Relaxed structures from a DFT study of a free-standing (110) film of 6 cation layers cut from tetragonal (P42/nmc) Hf0.5Zr0.5O2; indexed on a 3.6 × 3.6 × 5.2 Å cell, Hf and Zr in alternate planes, with 1 × (O replaced by NH) on each face per 26 Å² cell

They can include metastable forms, forms that only their symmetry keeps from distorting, and reference structures, such as a clean host or a free molecule. Many lattices were held, and may come from another functional. Learned potentials proposed many of the starting structures, and made any amorphous part.

A film (2 H, 6 Hf, 2 N, 22 O and 6 Zr atoms), relaxed in r2SCAN+rVV10:
38
Lattice="5.0625 0 0 0 5.1806 0 0 0 31.1" pbc="T T F"
H 1.1 1.428 7.002
N 1.124 1.399 8.023
O 3.692 3.926 8.217
Zr 2.423 0.057 9.065
Hf 4.937 2.667 9.22
O 3.673 1.29 10.111
O 1.187 3.991 10.104
O 1.119 1.424 10.588
O 3.778 3.836 10.824
Hf 2.448 2.522 11.642
Zr 5.052 0.029 11.744
O 3.894 1.667 12.811
O 1.346 3.768 12.819
O 1.333 1.165 13.046
O 4.047 4.354 13.334
Hf 0.064 2.691 14.213
Zr 2.52 0.079 14.327
O 1.315 1.642 15.476
O 1.286 4.129 15.498
O 3.813 1.045 15.61
O 3.849 3.532 15.623
Zr 5.05 5.096 16.778
Hf 2.592 2.487 16.887
O 1.509 0.83 17.77
O 3.856 4.012 18.053
O 3.873 1.409 18.285
O 1.356 3.516 18.29
Zr 2.517 5.15 19.358
Hf 4.977 2.656 19.459
O 1.242 1.341 20.279
O 3.648 3.755 20.512
O 3.715 1.188 21
O 1.14 3.889 20.992
Hf 2.403 2.513 21.882
Zr 4.954 5.124 22.036
O 1.16 1.254 22.886
N 3.653 3.781 23.077
H 3.631 3.752 24.098

A film (2 H, 6 Hf, 2 N, 22 O and 6 Zr atoms), relaxed in r2SCAN+rVV10:
38
Lattice="5.0625 0 0 0 5.1806 0 0 0 31.3" pbc="T T F"
H 3.648 1.29 6.986
N 3.644 1.213 8.003
O 1.127 3.645 8.313
Zr 2.434 5.025 9.048
Hf 4.917 2.416 9.249
O 0.962 0.859 9.915
O 3.589 3.742 10.182
O 3.585 1.149 10.605
O 0.92 3.324 11.047
Zr 4.908 5.089 11.597
Hf 2.534 2.415 11.885
O 1.589 0.554 12.454
O 3.805 3.834 12.911
O 4.042 1.257 13.141
O 1.611 2.891 13.663
Zr 2.461 5.011 14.17
Hf 4.841 2.637 14.493
O 0.609 4.676 14.975
O 3.238 1.176 15.6
O 3.467 3.77 15.726
O 0.718 1.835 16.112
Zr 4.734 0.073 16.756
Hf 2.399 2.556 17.072
O 1.016 4.009 17.652
O 3.899 1.517 18.094
O 3.597 4.104 18.397
O 1.454 1.657 18.747
Hf 0.023 3.016 19.363
Zr 2.781 0.404 19.694
O 1.325 4.239 20.305
O 4.199 1.614 20.636
O 3.966 4.156 21.13
O 1.776 1.369 21.413
Zr 0.406 0.082 22.119
Hf 3.003 2.689 22.21
O 1.63 3.959 23.009
N 4.263 1.455 23.296
H 4.322 1.444 24.314

A film (2 H, 6 Hf, 2 N, 22 O and 6 Zr atoms), relaxed in r2SCAN+rVV10:
38
Lattice="5.0625 0 0 0 5.1806 0 0 0 31.6" pbc="T T F"
H 4.895 1.479 7.018
N 4.8 1.431 8.032
O 2.032 4.055 8.423
Zr 3.507 0.13 9.054
Hf 0.865 2.699 9.324
O 2.345 1.473 9.877
O 4.391 3.834 10.233
O 4.758 1.229 10.697
O 1.697 3.57 11.19
Hf 3.306 2.369 11.643
Zr 0.482 4.958 12
O 2.071 0.999 12.458
O 3.978 3.863 12.967
O 4.425 1.353 13.315
O 1.251 4.218 13.879
Zr 2.886 0.236 14.284
Hf 0.039 2.815 14.677
O 1.671 1.644 15.083
O 3.563 3.913 15.643
O 4.023 1.295 15.957
O 0.852 3.564 16.518
Hf 2.486 2.393 16.924
Zr 4.701 4.972 17.315
O 1.273 0.99 17.721
O 3.162 3.856 18.285
O 3.609 1.345 18.634
O 0.454 4.209 19.142
Zr 2.042 0.25 19.6
Hf 4.281 2.839 19.957
O 0.827 1.638 20.412
O 2.829 3.98 20.903
O 3.196 1.376 21.368
O 0.181 3.737 21.723
Hf 1.661 2.512 22.277
Zr 4.082 5.083 22.546
O 0.494 1.157 23.178
N 2.788 3.783 23.568
H 2.693 3.734 24.582
